Relaxed structures: Cs2SeF4Cl2

Films of Cs2SeF4Cl2 with (101) faces were cut to different thicknesses. Each has the bulk's composition, and bare surfaces. The in-plane lattice was held at the bulk's, and all atoms relaxed.

Cs2SeF4Cl2 (I4/m), relaxed in PBEsol:
{"group": "I4/m", "cell": {"a": 7.238, "c": 9.765}, "sites": [["Cl", "4e", 0, 0, 0.2512], ["Cs", "4d", 0, 0.5, 0.25], ["F", "8h", 0.0269, 0.7347, 0], ["Se", "2a", 0, 0, 0]]}

The (101) surface of Cs2SeF4Cl2 (I4/m), 5.8 Å film, relaxed in PBEsol:
9
Lattice="7.0737 0 0 -3.3702 6.2193 0 0 0 16.085" pbc="T T F"
F 4.494 1.801 6.545
Cl 1.689 3.225 6.567
Cs 6.873 0.13 6.718
F 2.49 0.479 7.858
Se 3.37 2.205 8.043
F 4.25 3.932 8.227
Cs -0.133 4.281 9.367
Cl 5.051 1.186 9.518
F 2.246 2.609 9.54

The (101) surface of Cs2SeF4Cl2 (I4/m), 5.8 Å film, relaxed in r2SCAN:
9
Lattice="7.1068 0.0177 0 -3.3704 6.2568 0 0 0 16.085" pbc="T T F"
F 4.519 1.843 6.548
Cl 1.693 3.253 6.559
Cs 6.923 0.136 6.667
F 2.526 0.502 7.85
Se 3.392 2.23 8.043
F 4.257 3.958 8.235
Cs -0.14 4.324 9.418
Cl 5.09 1.208 9.526
F 2.264 2.617 9.537

The (101) surface of Cs2SeF4Cl2 (I4/m), 11.6 Å film, relaxed in PBEsol:
18
Lattice="7.0737 0 0 -3.3702 6.2193 0 0 0 21.9001" pbc="T T F"
F 4.464 1.776 6.514
Cl 1.709 3.216 6.586
Cs 6.887 0.136 6.75
F 2.496 0.494 7.855
Se 3.386 2.207 8.011
F 4.286 3.917 8.153
Cl 5.086 1.191 9.521
Cs -0.153 4.317 9.537
F 2.287 2.641 9.566
F 0.75 3.975 12.334
Cs 3.19 2.299 12.363
Cl -2.05 5.425 12.379
F -1.25 2.699 13.747
Se -0.349 4.409 13.889
F 0.54 6.122 14.045
Cs 6.594 0.261 15.15
Cl 1.328 3.4 15.314
F -1.427 4.84 15.386

The (101) surface of Cs2SeF4Cl2 (I4/m), 11.6 Å film, relaxed in r2SCAN:
18
Lattice="7.1068 0.0177 0 -3.3704 6.2568 0 0 0 21.9001" pbc="T T F"
F 4.509 1.822 6.496
Cl 1.751 3.229 6.546
Cs 6.955 0.135 6.686
F 2.563 0.504 7.794
Se 3.429 2.22 7.985
F 4.309 3.933 8.138
Cl 5.151 1.195 9.51
F 2.305 2.631 9.532
Cs -0.138 4.35 9.539
Cs 3.205 2.323 12.361
F 0.763 4.042 12.368
Cl -2.083 5.478 12.391
F -1.241 2.74 13.762
Se -0.361 4.453 13.915
F 0.504 6.168 14.106
Cs 6.59 0.299 15.214
Cl 1.317 3.444 15.354
F -1.441 4.85 15.404

The (101) surface of Cs2SeF4Cl2 (I4/m), 17.4 Å film, relaxed in PBEsol:
27
Lattice="7.0737 0 0 -3.3702 6.2193 0 0 0 27.7151" pbc="T T F"
F 4.442 1.751 6.499
Cl 1.699 3.224 6.577
Cs 6.882 0.14 6.728
F 2.471 0.51 7.875
Se 3.383 2.214 8.001
F 4.303 3.916 8.112
Cl 5.083 1.197 9.503
Cs -0.155 4.32 9.509
F 2.309 2.679 9.564
F 0.712 3.921 12.311
Cs 3.206 2.302 12.38
Cl -2.026 5.419 12.396
F -1.26 2.722 13.767
Se -0.333 4.411 13.858
F 0.594 6.1 13.948
Cs 6.571 0.301 15.335
Cl 1.36 3.403 15.319
F -1.379 4.901 15.404
Cl 4.694 1.405 18.212
Cs -0.512 4.502 18.206
F -2.976 6.143 18.151
F 2.105 4.906 19.603
Se 6.395 0.389 19.714
F 0.233 2.093 19.84
Cs 2.896 2.463 20.987
Cl -2.366 5.597 21.138
F 5.336 0.851 21.216

The (101) surface of Cs2SeF4Cl2 (I4/m), 17.4 Å film, relaxed in r2SCAN:
27
Lattice="7.1068 0.0177 0 -3.3704 6.2568 0 0 0 27.7151" pbc="T T F"
F 4.489 1.828 6.464
Cl 1.728 3.239 6.517
Cs 6.938 0.141 6.642
F 2.542 0.514 7.768
Se 3.412 2.228 7.956
F 4.294 3.941 8.106
Cl 5.136 1.202 9.468
F 2.3 2.638 9.51
Cs -0.147 4.351 9.484
F 0.757 4.034 12.318
Cs 3.232 2.321 12.361
Cl -2.034 5.458 12.389
F -1.199 2.737 13.697
Se -0.324 4.443 13.858
F 0.551 6.148 14.018
Cl 1.387 3.427 15.326
Cs 6.598 0.325 15.354
F -1.405 4.851 15.397
Cl 4.693 1.444 18.247
Cs -0.501 4.534 18.231
F -2.947 6.248 18.205
F 2.165 4.962 19.61
Se 6.417 0.418 19.759
F 0.181 2.114 19.947
Cs 2.891 2.505 21.073
Cl -2.376 5.646 21.199
F 5.34 0.818 21.251
